Relaxed structures: W(110) on Ta-ended TaN(0001) (ε-TaN structure)

The metal film is strained to fit the substrate, and the learned potential PET-MAD placed it. DFT then relaxed the substrate's upper half and the film's two nearest planes, with the rest of the film rigid.

The substrate's slab alone (27 N and 27 Ta atoms), relaxed in r2SCAN+rVV10:
54
Lattice="5.189 0 0 2.5945 13.4814 0 0 0 27.1054" pbc="T T F"
Ta 0 0 5.5
N 1.933 0 5.515
N 4.222 1.674 5.515
N 1.628 2.819 5.515
Ta 2.594 4.494 5.5
N 4.527 4.494 5.515
N 1.628 6.168 5.515
N 4.222 7.313 5.515
N 1.933 8.987 5.515
Ta 5.189 8.987 5.5
N 4.222 10.662 5.515
N 6.816 11.807 5.515
Ta 2.594 1.498 6.701
Ta 5.189 2.996 6.701
Ta 5.189 5.992 6.701
Ta 2.594 7.49 6.701
Ta 2.594 10.486 6.701
Ta 5.189 11.983 6.701
Ta 0 0 8.281
N 2.038 0 8.281
N 4.17 1.765 8.281
N 1.576 2.729 8.281
Ta 2.595 4.494 8.281
N 4.632 4.494 8.281
N 1.576 6.259 8.281
N 4.17 7.223 8.281
N 2.038 8.988 8.281
Ta 5.189 8.988 8.281
N 4.17 10.752 8.281
N 6.765 11.717 8.281
Ta 2.595 1.498 9.713
Ta 5.189 2.996 9.713
Ta 5.189 5.992 9.713
Ta 2.594 7.489 9.713
Ta 2.595 10.485 9.713
Ta 5.189 11.983 9.713
Ta 0 0 11.213
N 2.029 0 11.164
N 4.175 1.758 11.166
N 1.58 2.736 11.167
Ta 2.594 4.494 11.213
N 4.623 4.494 11.164
N 1.58 6.251 11.166
N 4.174 7.229 11.167
N 2.029 8.988 11.164
Ta 5.189 8.987 11.213
N 4.175 10.745 11.166
N 6.769 11.723 11.167
Ta 2.598 1.496 12.582
Ta 5.19 2.999 12.582
Ta 5.192 5.989 12.582
Ta 2.596 7.493 12.582
Ta 2.598 10.483 12.582
Ta 5.19 11.987 12.582

The strained film alone (40 W atoms), relaxed in r2SCAN+rVV10:
40
Lattice="5.189 0 0 2.5945 13.4814 0 0 0 27.1054" pbc="T T F"
W 4.201 0.519 14.756
W 1.347 1.867 14.756
W 3.682 3.215 14.756
W 6.017 4.563 14.756
W 3.163 5.911 14.756
W 5.498 7.259 14.756
W 2.644 8.607 14.756
W 4.979 9.956 14.756
W 7.314 11.304 14.756
W 4.46 12.652 14.756
W 2.766 1.199 16.927
W 5.101 2.547 16.927
W 2.247 3.895 16.927
W 4.582 5.243 16.927
W 1.728 6.591 16.927
W 4.063 7.939 16.927
W 6.398 9.288 16.927
W 3.544 10.636 16.927
W 5.879 11.984 16.927
W 3.025 13.332 16.927
W 4.192 0.525 19.166
W 1.338 1.873 19.166
W 3.673 3.221 19.166
W 6.008 4.569 19.166
W 3.154 5.917 19.166
W 5.489 7.266 19.166
W 2.635 8.614 19.166
W 4.97 9.962 19.166
W 7.306 11.31 19.166
W 4.452 12.658 19.166
W 2.765 1.199 21.401
W 5.1 2.547 21.401
W 2.246 3.895 21.401
W 4.581 5.243 21.401
W 1.727 6.591 21.401
W 4.062 7.939 21.401
W 6.398 9.288 21.401
W 3.544 10.636 21.401
W 5.879 11.984 21.401
W 3.025 13.332 21.401
